Relaxed structures from a DFT study of Si on Ga's site next to a vacancy of As in GaAs (F-43m)

They can include metastable forms, forms that only their symmetry keeps from distorting, and reference structures, such as a clean host or a free molecule. Many lattices were held, and may come from another functional. Learned potentials proposed many of the starting structures, and made any amorphous part.

A supercell with the defect (107 As, 107 Ga and 1 Si atoms), relaxed in r2SCAN:
215
Lattice="0 0 -17.0037 17.0042 0 0 0 -17.0043 0" pbc="T T T"
Ga 0.043 -16.943 -16.993
Ga 8.45 -14.2 -16.996
Ga 11.319 -11.354 -17.001
Ga 5.702 -11.306 -16.97
Ga 8.517 -8.494 -16.998
Ga 0.015 -5.661 -17.001
Ga 5.683 -5.683 -16.989
Ga 11.349 -5.661 -17
Ga 8.514 -2.851 -16.971
Ga 2.905 -2.834 -16.98
As 1.641 -15.517 -15.811
As 4.275 -12.786 -15.657
As 7.031 -15.7 -15.642
As 12.755 -15.586 -15.589
As 9.893 -12.778 -15.589
As 15.612 -12.763 -15.605
As 1.425 -9.923 -15.596
As 7.106 -9.888 -15.566
As 12.755 -9.935 -15.591
As 4.253 -7.089 -15.583
As 9.938 -7.084 -15.582
As 15.595 -7.086 -15.591
As 7.104 -4.277 -15.569
As 1.435 -4.236 -15.587
As 12.771 -4.242 -15.587
As 4.367 -1.398 -15.618
As 9.934 -1.426 -15.577
As 15.62 -1.389 -15.599
Ga 2.874 -16.979 -14.261
Ga 0.126 -14.188 -14.295
Ga 14.189 -16.994 -14.177
Ga 5.675 -14.2 -14.223
Ga 11.33 -14.176 -14.173
Ga 2.849 -11.372 -14.218
Ga 14.184 -11.353 -14.178
Ga 8.505 -11.34 -14.167
Ga 0.009 -8.508 -14.176
Ga 5.675 -8.494 -14.155
Ga 11.348 -8.513 -14.167
Ga 2.843 -5.667 -14.167
Ga 8.521 -5.684 -14.151
Ga 14.182 -5.667 -14.172
Ga 0.015 -2.818 -14.174
Ga 5.701 -2.85 -14.159
Ga 11.356 -2.834 -14.16
Ga 8.497 -0.022 -14.176
As 4.259 -15.591 -12.774
As 9.913 -15.594 -12.76
As 15.653 -15.568 -12.821
As 1.437 -12.766 -12.782
As 7.083 -12.778 -12.779
As 12.755 -12.759 -12.76
As 4.255 -9.942 -12.777
As 15.59 -9.923 -12.761
As 1.421 -7.087 -12.757
As 12.759 -7.085 -12.754
As 4.258 -4.251 -12.752
As 15.597 -4.242 -12.76
As 1.454 -1.385 -12.802
As 12.767 -1.407 -12.751
As 9.924 -9.925 -12.749
As 7.091 -7.084 -12.734
As 9.929 -4.248 -12.743
As 7.095 -1.426 -12.738
Ga 0.02 -16.996 -11.37
Ga 2.849 -14.178 -11.354
Ga 14.197 -14.177 -11.368
Ga 0.007 -11.35 -11.36
Ga 5.671 -11.354 -11.353
Ga 2.84 -8.517 -11.352
Ga 2.843 -2.814 -11.358
Ga 5.67 -16.999 -11.343
Ga 11.336 -17.001 -11.336
Ga 8.5 -14.176 -11.342
Ga 11.34 -11.345 -11.332
Ga 8.505 -8.513 -11.324
Ga 14.174 -8.506 -11.34
Ga 0.005 -5.664 -11.342
Ga 5.672 -5.661 -11.323
Ga 11.342 -5.671 -11.331
Ga 8.513 -2.834 -11.317
Ga 14.179 -2.83 -11.336
As 1.421 -15.585 -9.929
As 7.083 -15.586 -9.917
As 12.751 -15.578 -9.921
As 4.251 -12.757 -9.924
As 9.913 -12.759 -9.917
As 15.588 -12.755 -9.931
As 1.416 -9.925 -9.933
As 7.081 -9.935 -9.917
As 12.751 -9.919 -9.921
As 4.252 -7.092 -9.923
As 9.918 -7.085 -9.913
As 15.587 -7.081 -9.925
As 1.421 -4.234 -9.935
As 7.085 -4.242 -9.901
As 12.755 -4.245 -9.918
As 4.253 -1.41 -9.921
As 9.921 -1.407 -9.905
As 15.597 -1.402 -9.932
Ga 2.837 -16.996 -8.508
Ga 8.495 -16.994 -8.483
Ga 14.163 -17.002 -8.509
Ga 0.002 -14.169 -8.514
Ga 5.665 -14.169 -8.5
Ga 11.304 -14.177 -8.476
Ga 8.494 -11.353 -8.488
Ga 2.834 -11.336 -8.51
Ga 14.163 -11.342 -8.51
Ga 5.665 -8.51 -8.499
Ga 11.332 -8.506 -8.498
Ga 17.002 -8.505 -8.516
Ga 2.831 -5.66 -8.52
Ga 8.501 -5.667 -8.49
Ga 14.168 -5.667 -8.505
Ga -0.002 -2.827 -8.513
Ga 5.669 -2.81 -8.487
Ga 11.336 -2.83 -8.494
As 4.246 -15.583 -7.082
As 15.581 -15.579 -7.092
As 7.067 -12.763 -7.061
As 12.741 -12.755 -7.084
As 1.408 -12.746 -7.093
As 4.245 -9.922 -7.083
As 9.911 -9.923 -7.082
As 15.577 -9.916 -7.096
As 1.411 -7.074 -7.104
As 7.082 -7.086 -7.078
As 12.747 -7.081 -7.085
As 4.256 -4.252 -7.088
As 9.913 -4.242 -7.075
As 15.581 -4.24 -7.091
As 1.42 -1.413 -7.087
As 7.073 -1.389 -7.053
As 12.74 -1.403 -7.076
As 9.851 -15.568 -7.019
Ga 14.159 -14.169 -5.666
Ga 2.857 -14.128 -5.68
Ga 11.312 -11.35 -5.661
Ga 5.654 -11.342 -5.65
Ga 16.996 -11.323 -5.677
Ga 2.83 -8.483 -5.688
Ga 8.496 -8.508 -5.659
Ga 14.156 -8.505 -5.671
Ga 5.671 -5.661 -5.653
Ga 11.33 -5.664 -5.663
Ga 16.991 -5.668 -5.681
Ga 2.821 -2.853 -5.679
Ga 8.498 -2.818 -5.653
Ga 14.16 -2.827 -5.67
Ga 16.987 -0.004 -5.685
Ga 11.302 -16.995 -5.649
Ga 5.679 -16.943 -5.625
Ga 8.377 -14.188 -5.542
As 1.4 -15.537 -4.269
As 15.58 -12.746 -4.261
As 1.388 -9.87 -4.28
As 12.739 -9.926 -4.252
As 4.252 -7.086 -4.253
As 15.569 -7.074 -4.257
As 1.415 -4.261 -4.254
As 4.292 -1.443 -4.252
As 12.743 -15.585 -4.247
As 9.89 -12.766 -4.231
As 4.229 -12.739 -4.222
As 7.076 -9.923 -4.243
As 9.916 -7.087 -4.248
As 7.085 -4.237 -4.233
As 12.738 -4.235 -4.247
As 9.87 -1.386 -4.215
As 15.586 -1.413 -4.249
As 6.861 -15.517 -4.026
Ga 2.617 -0.214 -3.051
Ga 2.788 -11.292 -2.881
Ga 8.411 -16.979 -2.794
Ga 14.165 -16.996 -2.832
Ga 11.319 -14.178 -2.82
Ga 16.992 -14.128 -2.812
Ga 8.453 -11.373 -2.819
Ga 14.162 -11.336 -2.835
Ga 5.66 -8.508 -2.824
Ga 11.32 -8.517 -2.828
Ga 16.985 -8.483 -2.839
Ga 2.834 -5.68 -2.835
Ga 8.505 -5.668 -2.826
Ga 14.152 -5.661 -2.837
Ga 16.993 -2.853 -2.848
Ga 5.692 -2.835 -2.764
Ga 11.315 -2.814 -2.826
Ga 5.202 -14.185 -2.422
As 9.899 -15.591 -1.409
As 15.591 -15.583 -1.422
As 7.015 -12.787 -1.393
As 12.748 -12.757 -1.417
As 1.445 -12.738 -1.44
As 4.249 -9.929 -1.42
As 9.895 -9.942 -1.414
As 15.589 -9.922 -1.424
As 1.416 -7.086 -1.416
As 7.089 -7.089 -1.416
As 12.749 -7.092 -1.416
As 4.258 -4.274 -1.411
As 9.921 -4.251 -1.411
As 15.585 -4.252 -1.412
As 1.417 -1.443 -1.377
As 12.751 -1.41 -1.415
As 7.056 -1.399 -1.302
Ga 3.245 -14.183 -0.465
Si 5.507 -16.89 -0.164
Ga 11.329 -16.999 0.001
Ga 14.172 -14.169 -0.003
Ga 0.018 -11.341 -0.015
Ga 2.845 -8.507 -0.008
Ga 14.173 -8.51 -0.003
Ga 14.185 -2.81 0.001
